Relaxed surfaces of Sc5GeSe5 (C2/m)

Miller indices refer to the conventional cell with roughly a = 12.2 Å, b = 5.5 Å, c = 7.7 Å, beta = 108.3°. A slab's termination, or an adsorbate's site, needn't be the most stable one. Unless it was free, the lattice is the bulk crystal's, which may come from another functional.

A (203) slab (6 Ge, 30 Sc and 30 Se atoms), relaxed in r2SCAN with the first 25 atoms held:
66
Lattice="5.4492 0 0 -2.7246 22.0017 0 0 0 26.7403" pbc="T T F"
Sc 2.725 16.545 11.126
Se 0 16.622 11.183
Se 2.725 13.881 11.503
Se 0 11.141 11.824
Sc 2.725 11.218 11.881
Sc 0 8.402 12.125
Se 2.725 8.488 12.21
Ge 0 5.761 12.517
Sc 2.725 5.761 12.517
Se 2.725 3.034 12.823
Sc 0 3.12 12.909
Sc 2.725 0.305 13.153
Se 0 0.381 13.21
Se 0 19.643 13.53
Se 2.725 16.902 13.85
Sc 0 16.979 13.907
Se 0 14.249 14.237
Sc 2.725 14.163 14.152
Sc 0 11.522 14.544
Ge 2.725 11.522 14.544
Se 0 8.795 14.85
Sc 2.725 8.881 14.935
Sc 0 6.066 15.18
Se 2.725 6.142 15.237
Se 0 3.402 15.557
Se 2.725 2.198 7.416
Se 2.725 21.431 7.721
Sc 0 21.763 7.897
Se 0 18.866 8.078
Sc 2.725 18.831 8.295
Se 0 13.404 8.421
Ge 2.725 16.175 8.378
Sc 0 16.141 8.603
Sc 2.725 13.57 8.944
Se 2.725 10.894 9.106
Sc 0 10.774 9.28
Se 0 8.178 9.46
Se 2.725 5.412 9.784
Sc 2.725 2.71 9.89
Sc 0 5.568 9.926
Se 0 2.782 10.181
Sc 0 0.031 10.436
Ge 2.725 0.007 10.507
Se 2.725 19.272 10.884
Sc 0 19.37 10.907
Se 2.725 0.678 15.851
Sc 0 0.76 15.928
Sc 0 19.924 16.157
Se 2.725 20.019 16.157
Ge 0 17.253 16.606
Sc 2.725 17.266 16.624
Sc 0 14.568 16.802
Se 2.725 14.513 17.004
Sc 2.725 11.705 17.115
Se 0 11.961 17.351
Se 2.725 9.124 17.616
Sc 2.725 6.518 17.778
Se 0 6.402 17.948
Sc 0 3.718 18.112
Sc 2.725 1.207 18.425
Ge 0 1.119 18.677
Se 2.725 3.913 18.654
Sc 2.725 20.466 18.737
Se 0 20.529 18.993
Sc 0 17.956 19.073
Se 2.725 17.803 19.437

A (40-3) slab (10 Ge, 50 Sc and 50 Se atoms), relaxed in r2SCAN:
110
Lattice="10.8984 0 0 2.7246 19.8568 0 0 0 26.1283" pbc="T T F"
Se 8.182 2.024 7.388
Se 5.448 13.192 7.772
Se 10.901 13.174 7.768
Se 5.364 4.677 8.064
Se 10.983 4.66 8.1
Sc 2.727 13.35 8.071
Sc 8.173 13.351 8.073
Sc 8.181 4.371 8.27
Sc 2.722 4.745 8.437
Ge 2.729 15.838 8.537
Ge 8.171 15.84 8.523
Se 8.175 7.049 8.848
Sc 5.453 15.783 8.77
Sc 10.896 15.761 8.766
Se 2.722 7.241 8.962
Se 10.902 18.399 9.049
Se 5.446 18.485 9
Sc 5.479 7.163 9.127
Sc 10.868 7.155 9.138
Sc 2.714 18.282 9.526
Sc 8.187 18.285 9.515
Se 5.475 9.692 9.651
Se 10.872 9.685 9.655
Sc 8.177 1.154 9.758
Se 5.414 1.069 10.026
Se 10.937 1.065 10.051
Sc 2.727 0.993 10.29
Sc 5.451 12.213 10.42
Sc 10.897 12.208 10.419
Se 2.725 12.365 10.449
Se 8.174 12.365 10.45
Sc 5.438 3.714 10.707
Ge 2.722 3.668 10.783
Ge 8.175 3.695 10.797
Sc 10.908 3.707 10.776
Se 10.899 14.89 11.25
Sc 2.726 15.056 11.19
Sc 8.173 15.056 11.188
Se 5.449 14.9 11.251
Sc 8.173 6.282 11.506
Sc 2.726 6.292 11.581
Se 5.456 6.351 11.601
Se 10.892 6.351 11.618
Se 2.734 17.586 12.008
Se 8.163 17.586 11.99
Sc 5.452 9.047 12.233
Sc 10.896 9.047 12.238
Se 2.725 8.934 12.343
Se 8.173 8.925 12.346
Sc 5.479 0.28 12.731
Se 8.176 0.369 12.667
Se 2.725 0.332 12.791
Sc 10.869 0.308 12.77
Sc 2.725 11.571 13.067
Ge 5.449 11.58 13.064
Sc 8.173 11.589 13.061
Ge 10.898 11.58 13.064
Se 5.449 2.971 13.337
Sc 2.695 3.023 13.397
Sc 8.203 2.995 13.358
Se 10.896 2.934 13.462
Se 2.725 14.235 13.782
Se 8.173 14.225 13.785
Sc 5.447 14.113 13.896
Sc 10.901 14.113 13.891
Se 2.735 5.574 14.138
Se 8.164 5.574 14.121
Se 5.443 16.809 14.527
Se 10.905 16.809 14.51
Sc 8.173 16.868 14.547
Sc 2.725 16.878 14.622
Sc 2.726 8.104 14.94
Sc 8.172 8.104 14.939
Se 5.449 8.26 14.877
Se 10.898 8.27 14.879
Ge 2.723 19.465 15.331
Ge 8.176 19.492 15.345
Sc 5.461 19.446 15.422
Sc 10.889 19.453 15.352
Se 2.725 10.795 15.678
Se 8.173 10.795 15.679
Sc 5.448 10.947 15.708
Sc 10.899 10.952 15.709
Sc 5.447 2.31 15.838
Se 2.76 2.234 16.102
Se 8.135 2.238 16.077
Sc 10.895 2.149 16.37
Se 5.423 13.468 16.478
Se 10.925 13.475 16.473
Sc 2.712 4.875 16.613
Sc 8.185 4.877 16.603
Sc 5.42 15.997 17.001
Sc 10.929 16.005 16.99
Se 5.452 4.675 17.128
Se 10.894 4.761 17.079
Se 8.176 15.919 17.166
Se 2.723 16.111 17.281
Sc 5.445 7.377 17.358
Sc 10.901 7.399 17.363
Ge 2.727 7.32 17.606
Ge 8.17 7.322 17.591
Sc 8.177 18.414 17.692
Sc 2.718 18.788 17.858
Se 10.814 18.5 18.029
Sc 2.726 9.809 18.055
Sc 8.171 9.81 18.057
Se 5.534 18.483 18.064
Se 5.45 9.968 18.357
Se 10.896 9.986 18.361
Se 10.89 1.279 18.74

A (130) slab (6 Ge, 30 Sc and 30 Se atoms), relaxed in r2SCAN with the first 25 atoms held:
66
Lattice="7.6962 0 0 -1.9038 17.5942 0 0 0 25.3624" pbc="T T F"
Se 1.946 14.237 10.734
Se 5.776 14.235 10.734
Sc 3.862 12.292 11.039
Se 1.948 10.349 11.344
Se 5.777 10.347 11.344
Sc 0.014 8.419 11.646
Sc 3.86 8.392 11.65
Ge 1.931 6.568 11.936
Se 5.779 6.568 11.936
Sc 0.002 4.744 12.222
Sc 3.848 4.717 12.226
Se 1.914 2.787 12.529
Se 5.781 2.789 12.529
Sc 0 0.844 12.833
Se 0.011 16.493 13.138
Se 3.878 16.495 13.138
Sc 5.79 14.538 13.445
Sc 1.944 14.565 13.441
Se 0.014 12.714 13.731
Ge 3.862 12.714 13.731
Sc 1.933 10.89 14.017
Sc 5.779 10.863 14.021
Se 0.016 8.935 14.323
Se 3.845 8.933 14.323
Sc 1.931 6.99 14.628
Se 0.039 15.455 7.617
Se 3.853 15.456 7.613
Sc 5.798 17.046 7.701
Se 0.01 11.715 7.963
Ge 3.869 11.766 8.244
Sc 1.964 13.596 8.218
Sc 5.783 13.576 8.217
Sc 5.751 9.95 8.78
Sc 1.958 9.99 8.777
Se 0.048 8.068 8.866
Se 3.816 8.052 8.864
Se 0.055 4.188 9.444
Sc 1.919 6.19 9.392
Se 3.815 4.192 9.468
Se 3.86 0.467 9.862
Sc 1.939 2.35 9.995
Sc 5.774 2.383 9.978
Ge -0.001 0.472 10.07
Sc 0.032 16.167 10.377
Sc 3.859 16.192 10.37
Se 0.022 5.025 14.902
Se 3.832 5.008 14.904
Sc 5.797 3.066 15.449
Sc 1.91 3.058 15.485
Ge 0.004 1.206 15.611
Sc -0.01 16.91 15.695
Sc 3.884 16.947 15.696
Se 3.84 1.211 15.809
Se 1.985 15.094 16.191
Se 5.746 15.079 16.181
Sc 3.857 13.112 16.269
Se 1.979 11.223 16.791
Se 5.737 11.22 16.778
Sc 0.035 9.318 16.902
Sc 3.845 9.281 16.913
Ge 1.923 7.514 17.339
Sc 0.008 5.609 17.478
Sc 3.843 5.601 17.471
Se 5.794 7.599 17.737
Se 5.779 3.875 17.949
Se 1.921 3.887 18.003

A (110) slab (6 Ge, 30 Sc and 30 Se atoms), relaxed in r2SCAN:
66
Lattice="7.6962 0 0 -3.8346 12.8053 0 0 0 29.6936" pbc="T T F"
Sc 3.87 12.411 7.845
Se -1.893 10.861 8.22
Se 1.926 10.866 8.217
Se 0.011 4.417 8.275
Se 3.852 4.465 8.292
Sc 1.957 2.969 9.268
Sc 5.752 2.974 9.273
Sc 3.853 9.244 9.322
Sc 0.035 9.256 9.304
Se 3.847 1.063 9.706
Se -1.91 7.477 9.674
Ge 1.938 7.538 9.847
Ge 0.008 1.139 9.873
Sc 0.025 5.837 10.562
Sc 3.837 5.84 10.599
Sc -1.894 12.25 10.72
Sc 1.925 12.271 10.694
Se 1.919 4.096 11.604
Se 5.791 4.11 11.599
Se 0.013 10.492 11.581
Se 3.85 10.487 11.607
Sc 0.007 2.293 12.419
Sc 1.929 8.678 12.407
Se 1.927 0.538 13.19
Se 5.774 0.539 13.189
Se 0.008 6.916 13.178
Se 3.855 6.915 13.187
Sc 1.93 5.166 14.096
Sc 5.779 5.184 14.086
Sc 0.009 11.596 14.077
Sc 3.86 11.571 14.095
Se -1.918 9.884 14.843
Ge 1.928 9.876 14.834
Ge 0.003 3.483 14.86
Se 3.849 3.476 14.851
Sc 1.922 1.763 15.616
Sc 5.767 1.789 15.599
Sc 0.001 8.193 15.598
Sc 3.848 8.175 15.608
Se 3.838 0.016 16.504
Se 7.688 0.015 16.505
Se -1.925 6.445 16.507
Se 1.923 6.443 16.516
Sc 0.002 4.681 17.286
Sc 1.924 11.066 17.275
Se 1.918 2.867 18.113
Se 5.777 2.872 18.087
Se 3.836 9.25 18.095
Se 0.012 9.263 18.09
Sc 0.006 1.088 19
Sc 3.825 1.109 18.974
Sc -1.906 7.519 19.094
Sc 1.906 7.522 19.132
Ge -0.007 5.822 19.847
Ge 1.922 12.221 19.821
Se 3.84 5.883 20.019
Se -1.916 12.296 19.988
Sc 1.896 4.104 20.389
Sc 5.774 4.116 20.371
Sc -0.026 10.391 20.425
Sc 3.875 10.385 20.421
Se -1.921 8.895 21.401
Se 1.92 8.942 21.418
Se 0.004 2.493 21.477
Se 3.824 2.499 21.473
Sc 5.757 0.949 21.848
